Relaxed structures: amorphous P0.8Ga0.2O2.3 on GaN

The learned potential PET-MAD made the insulator by melting and quenching. DFT then relaxed each cell, the stacks only partly.

A periodic stack with two interfaces, and hydrogen caps where the channel is cut (Ga127H18N120O92P29), relaxed in r2SCAN:
386
Lattice="9.5674 5.5237 0 -9.5674 5.5237 0 0 0 51.0813" pbc="T T T"
Ga -4.758 2.794 0.046
Ga -1.566 2.763 0.032
Ga -3.195 5.508 -0.004
Ga -0.006 5.524 0.031
Ga 6.371 5.548 0.018
Ga 3.217 5.569 0.005
Ga 1.594 2.809 0.077
Ga 4.758 2.802 0.055
Ga -6.331 5.59 0.157
N -0.025 7.42 0.468
N 0.023 1.797 0.641
N -3.156 1.854 0.632
N -7.921 4.599 0.612
N -3.194 7.36 0.592
N -1.561 10.142 0.584
N 3.169 1.92 0.722
N -4.767 4.618 0.703
N -1.602 4.607 0.674
N 1.612 4.657 0.673
N 4.785 4.654 0.704
N 3.234 7.398 0.684
Ga -0.009 7.379 2.526
Ga -3.184 1.839 2.592
Ga 0.002 1.829 2.594
Ga 3.187 1.862 2.641
Ga -4.774 4.601 2.626
Ga -1.599 4.603 2.604
Ga 1.602 4.614 2.605
Ga 4.779 4.616 2.613
Ga -3.185 7.363 2.564
Ga 3.195 7.367 2.602
Ga -1.59 10.125 2.559
Ga 1.598 10.121 2.585
N 0 0 3.237
N -4.784 2.762 3.237
N -1.595 2.762 3.237
N 1.595 2.762 3.237
N 4.784 2.762 3.237
N -6.378 5.524 3.237
N -3.189 5.524 3.237
N 0 5.524 3.237
N 3.189 5.524 3.237
N 6.378 5.524 3.237
N -1.595 8.286 3.237
N 1.595 8.286 3.237
Ga 0 0 5.194
Ga -4.784 2.762 5.194
Ga -1.595 2.762 5.194
Ga 1.595 2.762 5.194
Ga 4.784 2.762 5.194
Ga -6.378 5.524 5.194
Ga -3.189 5.524 5.194
Ga 0 5.524 5.194
Ga 3.189 5.524 5.194
Ga 6.378 5.524 5.194
Ga -1.595 8.286 5.194
Ga 1.595 8.286 5.194
N -3.189 1.841 5.835
N 0 1.841 5.835
N 3.189 1.841 5.835
N -7.973 4.603 5.835
N -4.784 4.603 5.835
N -1.595 4.603 5.835
N 1.595 4.603 5.835
N 4.784 4.603 5.835
N 7.973 4.603 5.835
N -3.189 7.365 5.835
N 0 7.365 5.835
N 3.189 7.365 5.835
Ga -3.189 1.841 7.792
Ga 0 1.841 7.792
Ga 3.189 1.841 7.792
Ga -7.973 4.603 7.792
Ga -4.784 4.603 7.792
Ga -1.595 4.603 7.792
Ga 1.595 4.603 7.792
Ga 4.784 4.603 7.792
Ga 7.973 4.603 7.792
Ga -3.189 7.365 7.792
Ga 0 7.365 7.792
Ga 3.189 7.365 7.792
N 0 0 8.432
N -4.784 2.762 8.432
N -1.595 2.762 8.432
N 1.595 2.762 8.432
N 4.784 2.762 8.432
N -6.378 5.524 8.432
N -3.189 5.524 8.432
N 0 5.524 8.432
N 3.189 5.524 8.432
N 6.378 5.524 8.432
N -1.595 8.286 8.432
N 1.595 8.286 8.432
Ga 0 0 10.389
Ga -4.784 2.762 10.389
Ga -1.595 2.762 10.389
Ga 1.595 2.762 10.389
Ga 4.784 2.762 10.389
Ga -6.378 5.524 10.389
Ga -3.189 5.524 10.389
Ga 0 5.524 10.389
Ga 3.189 5.524 10.389
Ga 6.378 5.524 10.389
Ga -1.595 8.286 10.389
Ga 1.595 8.286 10.389
N -3.189 1.841 11.029
N 0 1.841 11.029
N 3.189 1.841 11.029
N -7.973 4.603 11.029
N -4.784 4.603 11.029
N -1.595 4.603 11.029
N 1.595 4.603 11.029
N 4.784 4.603 11.029
N 7.973 4.603 11.029
N -3.189 7.365 11.029
N 0 7.365 11.029
N 3.189 7.365 11.029
H -3.189 1.841 12.049
H 0 1.841 12.049
H 3.189 1.841 12.049
H -7.973 4.603 12.049
H -1.595 4.603 12.049
H 4.784 4.603 12.049
H -3.189 7.365 12.049
H 0 7.365 12.049
H 3.189 7.365 12.049
H -3.189 1.841 16.009
H 0 1.841 16.009
H 3.189 1.841 16.009
H -7.973 4.603 16.009
H -1.595 4.603 16.009
H 4.784 4.603 16.009
H -3.189 7.365 16.009
H 0 7.365 16.009
H 3.189 7.365 16.009
N -3.189 1.841 17.029
N 0 1.841 17.029
N 3.189 1.841 17.029
N -7.973 4.603 17.029
N -4.784 4.603 17.029
N -1.595 4.603 17.029
N 1.595 4.603 17.029
N 4.784 4.603 17.029
N 7.973 4.603 17.029
N -3.189 7.365 17.029
N 0 7.365 17.029
N 3.189 7.365 17.029
Ga 0 0 17.669
Ga -4.784 2.762 17.669
Ga -1.595 2.762 17.669
Ga 1.595 2.762 17.669
Ga 4.784 2.762 17.669
Ga -6.378 5.524 17.669
Ga -3.189 5.524 17.669
Ga 0 5.524 17.669
Ga 3.189 5.524 17.669
Ga 6.378 5.524 17.669
Ga -1.595 8.286 17.669
Ga 1.595 8.286 17.669
N 0 0 19.626
N -4.784 2.762 19.626
N -1.595 2.762 19.626
N 1.595 2.762 19.626
N 4.784 2.762 19.626
N -6.378 5.524 19.626
N -3.189 5.524 19.626
N 0 5.524 19.626
N 3.189 5.524 19.626
N 6.378 5.524 19.626
N -1.595 8.286 19.626
N 1.595 8.286 19.626
Ga -3.189 1.841 20.266
Ga 0 1.841 20.266
Ga 3.189 1.841 20.266
Ga -7.973 4.603 20.266
Ga -4.784 4.603 20.266
Ga -1.595 4.603 20.266
Ga 1.595 4.603 20.266
Ga 4.784 4.603 20.266
Ga 7.973 4.603 20.266
Ga -3.189 7.365 20.266
Ga 0 7.365 20.266
Ga 3.189 7.365 20.266
N -3.189 1.841 22.223
N 0 1.841 22.223
N 3.189 1.841 22.223
N -7.973 4.603 22.223
N -4.784 4.603 22.223
N -1.595 4.603 22.223
N 1.595 4.603 22.223
N 4.784 4.603 22.223
N 7.973 4.603 22.223
N -3.189 7.365 22.223
N 0 7.365 22.223
N 3.189 7.365 22.223
Ga 0 0 22.863
Ga -4.784 2.762 22.863
Ga -1.595 2.762 22.863
Ga 1.595 2.762 22.863
Ga 4.784 2.762 22.863
Ga -6.378 5.524 22.863
Ga -3.189 5.524 22.863
Ga 0 5.524 22.863
Ga 3.189 5.524 22.863
Ga 6.378 5.524 22.863
Ga -1.595 8.286 22.863
Ga 1.595 8.286 22.863
N 0 0 24.82
N -4.784 2.762 24.82
N -1.595 2.762 24.82
N 1.595 2.762 24.82
N 4.784 2.762 24.82
N -6.378 5.524 24.82
N -3.189 5.524 24.82
N 0 5.524 24.82
N 3.189 5.524 24.82
N 6.378 5.524 24.82
N -1.595 8.286 24.82
N 1.595 8.286 24.82
Ga -1.595 4.598 25.404
Ga 4.781 4.601 25.442
Ga 0.002 7.369 25.44
Ga -3.187 1.844 25.451
Ga 0.002 1.844 25.491
Ga -7.968 4.601 25.471
Ga -4.802 4.596 25.489
Ga 1.603 4.594 25.482
Ga -6.39 7.352 25.506
Ga -3.181 7.369 25.452
Ga 3.182 7.365 25.469
Ga -1.589 10.124 25.488
N -1.602 4.583 27.301
N 4.786 4.58 27.368
N 3.183 7.347 27.413
N 6.392 7.346 27.385
N -3.162 7.357 27.409
N 0.003 7.353 27.355
N 1.596 10.104 27.391
N -0.014 1.838 27.464
N -4.8 4.558 27.475
N 1.613 4.584 27.452
N -6.394 7.318 27.464
N -1.579 10.104 27.488
Ga -3.184 5.499 27.933
Ga -0.003 5.512 27.931
Ga -1.617 2.77 28.007
Ga 6.375 5.5 28.013
Ga -4.791 8.274 27.972
Ga -9.527 5.517 28.055
Ga 3.202 5.505 28.052
Ga -1.555 8.243 28.072
Ga 4.792 8.231 28.056
Ga 1.614 8.251 28.081
Ga 1.592 2.746 28.187
Ga -6.367 5.463 28.247
O -0.396 5.24 29.725
O -7.099 4.194 29.763
O -2.907 5.47 29.797
O 6.136 5.68 29.834
O 1.238 7.331 29.765
O -4.362 8.345 29.807
O -1.833 3.186 29.851
O -9.229 5.504 29.917
O 3.607 5.561 29.868
O -5.493 6.138 29.921
O 4.782 7.803 29.862
O -1.166 8.11 29.932
O 1.695 2.649 29.958
P -1.696 4.649 30.282
P 4.844 6.342 30.337
P -8.176 4.721 30.696
P -4.63 7.113 30.655
P 0.112 7.761 30.691
O 0.652 9.059 31.426
Ga 1.109 2.877 31.616
O -1.602 4.815 31.824
O -7.582 5.524 31.837
O 4.867 6.269 31.884
O -0.167 6.876 31.911
O -4.15 7.021 32.008
O 0.906 4.641 32.086
O -0.513 2.164 32.209
O 7.887 5.407 32.308
O -5.114 3.163 32.632
P -0.286 5.408 32.629
P -1.539 1.226 32.84
O 2.41 2.197 32.759
O -2.88 2.073 32.984
P 5.099 7.448 32.995
P -7.077 6.26 33.215
O -5.897 5.723 33.829
O -0.554 5.522 34.04
O -8.408 5.974 34.089
O 4.775 6.658 34.296
O -1.158 1.22 34.434
O 2.362 7.471 34.439
O 2.891 4.987 34.475
O 0.729 2.793 34.925
P 0.273 1.366 34.998
P 3.252 6.446 34.97
Ga 2.083 3.856 35.593
O 0.324 0.777 36.393
O 3.58 6.313 36.466
O 3.076 2.784 36.751
O 7.483 5.782 37.161
O 1.338 7.583 37.245
O -0.251 9.546 37.219
O 1.416 4.45 37.305
P 8.865 5.553 37.51
Ga 2.452 6.1 37.944
P 0.93 8.817 37.985
P 2.501 3.422 38.055
O 2.004 9.845 38.273
O 3.324 4.498 38.737
O -0.06 0.485 38.793
O 1.903 2.349 38.939
O -4.456 3.815 39.221
Ga -7.774 5.986 39.279
O 0.226 8.375 39.339
O -5.924 5.942 39.699
O 2.153 6.785 39.655
P -5.107 4.734 40.124
P 0.862 7.257 40.332
O -0.126 6.319 40.817
O -8.207 5.212 40.986
O -6.045 3.913 41.197
O -4.017 5.336 41.184
O -3.931 7.923 41.511
O 1.372 8.222 41.525
P 2.054 9.617 41.714
P -3.958 6.604 42.087
O -2.731 6.255 43.039
O -5.24 6.346 43.086
O 2.096 9.802 43.201
O -2.385 4.255 44.467
P -2.498 5.791 44.544
P -5.323 6.6 44.635
O 4.203 2.583 44.839
O -9.274 5.412 44.794
O 0.831 4.671 45.041
Ga 1.943 9.758 45.012
O -6.447 5.771 45.213
O -3.992 5.983 45.192
O 2.683 7.981 45.176
O -1.523 6.566 45.275
O 5.133 7.71 45.34
O -1.555 1.59 45.369
O 0.912 2.188 45.506
P -0.16 1.064 45.585
Ga -2.822 2.925 45.591
O 3.802 5.633 45.562
P 3.787 7.138 45.798
P 1.124 3.713 46.074
Ga 4.158 3.852 46.22
O 2.438 3.617 46.834
O 1.256 9.587 46.884
O -0.153 0.643 47.156
O 5.74 4.068 47.209
O -2.993 3.637 47.294
O -0.003 3.642 47.268
O -5.179 7.249 47.342
O 3.725 7.377 47.391
O 1.374 6.443 47.549
O -5.188 4.743 47.728
P -8.641 5.207 47.791
O -7.359 6.125 47.828
P -5.802 6.173 48.095
P 2.494 6.919 48.347
P -3.862 4.117 48.415
P 6.039 3.946 48.704
P 0.027 3.634 48.822
O -2.281 8.616 49.103
O -3.179 5.224 49.224
O 2.222 8.19 49.242
O 0.421 10.495 49.201
O -1.192 2.805 49.282
O -4.329 2.993 49.331
O 1.315 2.952 49.32
O -0.095 5.064 49.33
O 6.297 5.376 49.263
O 3.172 5.859 49.28
O 4.799 3.329 49.386
O -5.723 6.224 49.612
Ga -1.679 8.341 50.894
Ga -9.511 5.491 51.037
Ga 1.673 8.283 50.999

A periodic stack with two interfaces, and hydrogen caps where the channel is cut (Ga127H18N120O92P29), relaxed in r2SCAN:
386
Lattice="9.5674 5.5237 0 -9.5674 5.5237 0 0 0 48.8088" pbc="T T T"
Ga -4.753 2.778 0.02
Ga -3.244 5.516 0.009
Ga 3.248 5.558 0.03
Ga 1.66 8.229 0.011
Ga -1.615 8.264 0.049
Ga -6.42 5.505 0.126
Ga -0.003 5.508 0.053
Ga 0.017 11.025 0.088
N -3.172 1.831 0.624
N 0.051 1.857 0.643
N -1.624 4.574 0.589
N 1.626 4.627 0.621
N 4.829 4.573 0.579
N 0.009 7.357 0.616
N -4.816 4.601 0.692
N -6.388 7.344 0.693
N -3.214 7.34 0.651
N 3.252 7.381 0.714
N -1.604 10.102 0.654
N 1.566 10.057 0.685
Ga 3.187 1.843 2.614
Ga 0.01 1.85 2.59
Ga -4.788 4.6 2.618
Ga -1.605 4.594 2.576
Ga 1.603 4.605 2.586
Ga 4.797 4.599 2.561
Ga 7.965 4.601 2.596
Ga -3.2 7.361 2.594
Ga 0.004 7.369 2.588
Ga 3.2 7.372 2.622
Ga 6.379 7.362 2.577
Ga 1.587 10.113 2.619
N 0 0 3.237
N -4.784 2.762 3.237
N -1.595 2.762 3.237
N 1.595 2.762 3.237
N 4.784 2.762 3.237
N -6.378 5.524 3.237
N -3.189 5.524 3.237
N 0 5.524 3.237
N 3.189 5.524 3.237
N 6.378 5.524 3.237
N -1.595 8.286 3.237
N 1.595 8.286 3.237
Ga 0 0 5.194
Ga -4.784 2.762 5.194
Ga -1.595 2.762 5.194
Ga 1.595 2.762 5.194
Ga 4.784 2.762 5.194
Ga -6.378 5.524 5.194
Ga -3.189 5.524 5.194
Ga 0 5.524 5.194
Ga 3.189 5.524 5.194
Ga 6.378 5.524 5.194
Ga -1.595 8.286 5.194
Ga 1.595 8.286 5.194
N -3.189 1.841 5.835
N 0 1.841 5.835
N 3.189 1.841 5.835
N -7.973 4.603 5.835
N -4.784 4.603 5.835
N -1.595 4.603 5.835
N 1.595 4.603 5.835
N 4.784 4.603 5.835
N 7.973 4.603 5.835
N -3.189 7.365 5.835
N 0 7.365 5.835
N 3.189 7.365 5.835
Ga -3.189 1.841 7.792
Ga 0 1.841 7.792
Ga 3.189 1.841 7.792
Ga -7.973 4.603 7.792
Ga -4.784 4.603 7.792
Ga -1.595 4.603 7.792
Ga 1.595 4.603 7.792
Ga 4.784 4.603 7.792
Ga 7.973 4.603 7.792
Ga -3.189 7.365 7.792
Ga 0 7.365 7.792
Ga 3.189 7.365 7.792
N 0 0 8.432
N -4.784 2.762 8.432
N -1.595 2.762 8.432
N 1.595 2.762 8.432
N 4.784 2.762 8.432
N -6.378 5.524 8.432
N -3.189 5.524 8.432
N 0 5.524 8.432
N 3.189 5.524 8.432
N 6.378 5.524 8.432
N -1.595 8.286 8.432
N 1.595 8.286 8.432
Ga 0 0 10.389
Ga -4.784 2.762 10.389
Ga -1.595 2.762 10.389
Ga 1.595 2.762 10.389
Ga 4.784 2.762 10.389
Ga -6.378 5.524 10.389
Ga -3.189 5.524 10.389
Ga 0 5.524 10.389
Ga 3.189 5.524 10.389
Ga 6.378 5.524 10.389
Ga -1.595 8.286 10.389
Ga 1.595 8.286 10.389
N -3.189 1.841 11.029
N 0 1.841 11.029
N 3.189 1.841 11.029
N -7.973 4.603 11.029
N -4.784 4.603 11.029
N -1.595 4.603 11.029
N 1.595 4.603 11.029
N 4.784 4.603 11.029
N 7.973 4.603 11.029
N -3.189 7.365 11.029
N 0 7.365 11.029
N 3.189 7.365 11.029
H -3.189 1.841 12.049
H 0 1.841 12.049
H 3.189 1.841 12.049
H -7.973 4.603 12.049
H -1.595 4.603 12.049
H 4.784 4.603 12.049
H -3.189 7.365 12.049
H 0 7.365 12.049
H 3.189 7.365 12.049
H -3.189 1.841 16.009
H 0 1.841 16.009
H 3.189 1.841 16.009
H -7.973 4.603 16.009
H -1.595 4.603 16.009
H 4.784 4.603 16.009
H -3.189 7.365 16.009
H 0 7.365 16.009
H 3.189 7.365 16.009
N -3.189 1.841 17.029
N 0 1.841 17.029
N 3.189 1.841 17.029
N -7.973 4.603 17.029
N -4.784 4.603 17.029
N -1.595 4.603 17.029
N 1.595 4.603 17.029
N 4.784 4.603 17.029
N 7.973 4.603 17.029
N -3.189 7.365 17.029
N 0 7.365 17.029
N 3.189 7.365 17.029
Ga 0 0 17.669
Ga -4.784 2.762 17.669
Ga -1.595 2.762 17.669
Ga 1.595 2.762 17.669
Ga 4.784 2.762 17.669
Ga -6.378 5.524 17.669
Ga -3.189 5.524 17.669
Ga 0 5.524 17.669
Ga 3.189 5.524 17.669
Ga 6.378 5.524 17.669
Ga -1.595 8.286 17.669
Ga 1.595 8.286 17.669
N 0 0 19.626
N -4.784 2.762 19.626
N -1.595 2.762 19.626
N 1.595 2.762 19.626
N 4.784 2.762 19.626
N -6.378 5.524 19.626
N -3.189 5.524 19.626
N 0 5.524 19.626
N 3.189 5.524 19.626
N 6.378 5.524 19.626
N -1.595 8.286 19.626
N 1.595 8.286 19.626
Ga -3.189 1.841 20.266
Ga 0 1.841 20.266
Ga 3.189 1.841 20.266
Ga -7.973 4.603 20.266
Ga -4.784 4.603 20.266
Ga -1.595 4.603 20.266
Ga 1.595 4.603 20.266
Ga 4.784 4.603 20.266
Ga 7.973 4.603 20.266
Ga -3.189 7.365 20.266
Ga 0 7.365 20.266
Ga 3.189 7.365 20.266
N -3.189 1.841 22.223
N 0 1.841 22.223
N 3.189 1.841 22.223
N -7.973 4.603 22.223
N -4.784 4.603 22.223
N -1.595 4.603 22.223
N 1.595 4.603 22.223
N 4.784 4.603 22.223
N 7.973 4.603 22.223
N -3.189 7.365 22.223
N 0 7.365 22.223
N 3.189 7.365 22.223
Ga 0 0 22.863
Ga -4.784 2.762 22.863
Ga -1.595 2.762 22.863
Ga 1.595 2.762 22.863
Ga 4.784 2.762 22.863
Ga -6.378 5.524 22.863
Ga -3.189 5.524 22.863
Ga 0 5.524 22.863
Ga 3.189 5.524 22.863
Ga 6.378 5.524 22.863
Ga -1.595 8.286 22.863
Ga 1.595 8.286 22.863
N 0 0 24.82
N -4.784 2.762 24.82
N -1.595 2.762 24.82
N 1.595 2.762 24.82
N 4.784 2.762 24.82
N -6.378 5.524 24.82
N -3.189 5.524 24.82
N 0 5.524 24.82
N 3.189 5.524 24.82
N 6.378 5.524 24.82
N -1.595 8.286 24.82
N 1.595 8.286 24.82
Ga 1.593 4.608 25.433
Ga 4.787 4.604 25.428
Ga -0.005 7.37 25.408
Ga -0.002 1.843 25.452
Ga 3.194 1.847 25.455
Ga -7.979 4.608 25.467
Ga -4.772 4.602 25.474
Ga -1.593 4.601 25.469
Ga 7.962 4.6 25.511
Ga -3.182 7.369 25.51
Ga 3.199 7.373 25.46
Ga 6.36 7.365 25.517
N 4.771 4.613 27.318
N -0.012 7.385 27.281
N 0.001 1.855 27.394
N 3.193 1.86 27.404
N -7.99 4.634 27.433
N -4.749 4.638 27.421
N -1.584 4.585 27.424
N 1.588 4.615 27.356
N 3.212 7.404 27.4
N 7.936 4.622 27.503
N -3.172 7.382 27.509
N 6.322 7.386 27.528
Ga 3.175 5.546 27.948
Ga -1.597 2.754 28.039
Ga 1.603 2.796 27.964
Ga 4.773 2.807 28.042
Ga -6.368 5.548 27.994
Ga 0.013 5.566 27.968
Ga 1.571 8.275 27.959
Ga -0.018 0.024 28.053
Ga -3.144 5.529 28.094
Ga 6.287 5.509 28.122
Ga -1.522 8.274 28.137
Ga -4.847 2.838 28.173
O 3.311 5.355 29.748
O 0.146 5.854 29.736
O 1.493 8.033 29.737
O 1.546 2.81 29.808
O 4.61 3.155 29.841
O -6.223 5.567 29.819
O -0.155 0.305 29.918
O -1.53 2.445 29.901
O -2.781 5.269 29.917
O 5.814 5.345 29.934
O -1.001 8.107 29.885
O -5.17 3.288 30.003
P 4.508 4.612 30.398
P 0.271 7.285 30.39
P -0.843 1.383 30.731
P -5.741 4.482 30.796
P 1.512 2.891 31.305
P -3.057 5.613 31.373
O -4.553 5.16 31.634
O 0.191 2.061 31.718
O 7.664 6.296 31.678
O -2.837 7.025 31.759
O 0.459 7.148 31.827
O 2.703 2.068 31.873
O -6.759 4.228 31.858
O 1.412 4.25 31.913
O 4.232 4.568 31.871
O -2.248 4.614 32.313
O -0.432 10.227 32.837
O 6.679 4.335 32.982
P 7.698 5.415 33.032
Ga 2.734 4.962 33.102
O 3.469 6.633 33.274
O -4.778 7.621 33.304
P 3.314 2.056 33.417
Ga -2.956 7.822 33.619
O -1.061 7.856 33.62
Ga -6.763 4.446 33.813
O 1.323 8.788 33.808
P -0.142 9.004 33.823
O -5.287 3.333 33.958
P -2.278 4.701 33.959
O -6.826 6.289 33.952
O 2.763 3.311 34.061
O -0.709 4.901 34.236
O 7.81 6.376 34.15
O -2.966 5.97 34.316
P 4.122 7.41 34.39
O -2.64 3.384 34.493
O 1.589 5.601 34.529
O 5.34 6.702 34.892
O -0.534 9.641 35.238
P 0.359 5.306 35.278
O -2.883 8.593 35.419
O 3.091 7.472 35.672
Ga -2.606 1.691 35.765
O -7.069 4.427 35.769
O -0.176 6.634 35.98
P -1.868 9.445 36.125
O 0.573 4.23 36.338
O -0.947 2.258 36.417
O -4.355 4.728 36.442
P 2.652 8.699 36.547
O 7.28 5.241 36.646
O -3.632 2.386 37.231
O 1.279 8.285 37.178
O -1.21 8.502 37.286
P -0.424 3.329 37.362
P -0.045 7.445 37.361
P -4.357 3.709 37.49
O -1.516 4.416 37.61
O 3.602 8.76 37.755
O 0.372 2.938 38.52
O -0.022 6.629 38.552
O -4.054 4.216 38.925
Ga -2.352 4.769 39.172
O -2.311 6.445 39.977
O -0.415 9.741 40.091
O -1.815 3.533 40.444
O 2.109 3.029 40.886
P -1.876 7.003 41.306
P -0.724 9.075 41.336
O -0.338 7.455 41.411
O 0.209 4.541 41.546
O -2.311 8.532 41.474
O -0.129 2.023 41.565
P -0.935 3.405 41.632
P 1.447 1.959 41.901
P 1.754 4.247 41.92
O 2.582 5.406 42.08
O -7.603 6.157 42.119
O -2.298 6.083 42.412
O -0.275 9.734 42.63
O -1.644 3.487 42.945
O 1.551 3.097 43.065
Ga -2.066 5.067 43.963
Ga -0.239 10.329 44.338
O -0.292 4.994 44.565
O -1.135 0.801 44.941
O -8.009 4.833 44.911
O -2.476 6.777 44.923
O -1.565 9.181 44.937
O -3.204 4.051 45.015
O 3.563 7.541 45.029
O 3.518 3.815 45.058
O -5.503 4.774 45.307
O -6.704 6.943 45.254
O -0.117 7.32 45.497
O 1.806 5.827 45.567
P -1.641 7.827 45.593
P -6.871 5.464 45.675
P 0.29 5.805 45.68
P 3.246 2.816 46.071
P -4.187 4.33 46.119
P 2.889 6.92 46.149
P -1.406 0.873 46.451
O -1.391 2.338 46.947
O 6.846 5.733 46.918
O 1.987 3.004 46.983
O -4.485 3.121 46.999
O -0.203 5.339 47.035
O -3.736 5.485 47.021
O 1.992 7.863 47.035
O -5.128 7.962 46.995
O 9.351 5.603 47.075
O 3.7 6.013 47.115
O -1.955 7.976 47.073
O -6.988 5.368 47.178
Ga 6.408 5.525 48.73
Ga -1.565 2.721 48.774
Ga 1.648 2.771 48.784
Ga -4.807 8.235 48.785
